Relaxed structures: P-6m2 TaN(11-20) on Pca21 ZrO2(210)

4 cells of TaN(11-20) on 1 of ZrO2(210), with [1-100] along [001]; the film is strained by +0.2% and −0.9% in the plane and +0.2% along its normal. The learned potential PET-MAD placed the film on the substrate, for up to three pairs of terminations. DFT then relaxed up to 6 Å on each side of the interface, with the rest of the substrate held and the rest of the film rigid, and the same atoms of each slab alone.

The strained slab of P-6m2 TaN(11-20) alone (32 N and 32 Ta atoms), relaxed in r2SCAN+rVV10:
64
Lattice="5.0854 0 0 0 11.4182 0 0 0 24" pbc="T T F"
Ta 3.506 0.565 6.941
Ta 3.506 3.42 6.941
Ta 3.506 6.274 6.941
Ta 3.506 9.129 6.941
N 2.035 1.992 7.012
N 2.035 4.847 7.012
N 2.035 7.701 7.012
N 2.035 10.556 7.012
Ta 1.079 0.565 8.299
N 4.479 1.992 8.308
Ta 1.079 3.42 8.299
N 4.479 4.847 8.308
Ta 1.079 6.274 8.299
N 4.479 7.701 8.308
Ta 1.079 9.129 8.299
N 4.479 10.556 8.308
Ta 3.61 0.565 9.797
N 1.903 1.992 9.804
Ta 3.61 3.42 9.797
N 1.903 4.847 9.804
Ta 3.61 6.274 9.797
N 1.903 7.701 9.804
Ta 3.61 9.129 9.797
N 1.903 10.556 9.804
Ta 1.061 0.565 11.258
N 4.455 1.992 11.268
Ta 1.061 3.42 11.258
N 4.455 4.847 11.268
Ta 1.061 6.274 11.258
N 4.455 7.702 11.268
Ta 1.061 9.129 11.258
N 4.455 10.556 11.268
Ta 3.601 0.566 12.737
N 1.917 1.992 12.732
Ta 3.601 3.42 12.737
N 1.917 4.846 12.732
Ta 3.601 6.275 12.737
N 1.917 7.7 12.732
Ta 3.601 9.129 12.737
N 1.917 10.555 12.732
Ta 1.058 0.565 14.193
N 4.448 1.991 14.174
Ta 1.058 3.419 14.193
N 4.448 4.846 14.174
Ta 1.058 6.274 14.193
N 4.448 7.7 14.174
Ta 1.058 9.128 14.193
N 4.448 10.555 14.174
Ta 3.616 0.567 15.705
N 1.912 1.991 15.687
Ta 3.616 3.421 15.705
N 1.912 4.845 15.687
Ta 3.616 6.276 15.705
N 1.912 7.7 15.687
Ta 3.616 9.13 15.705
N 1.912 10.554 15.687
Ta 0.939 0.567 17.041
N 4.54 1.992 16.989
Ta 0.939 3.421 17.041
N 4.54 4.847 16.989
Ta 0.939 6.276 17.041
N 4.54 7.701 16.989
Ta 0.939 9.13 17.041
N 4.54 10.556 16.989
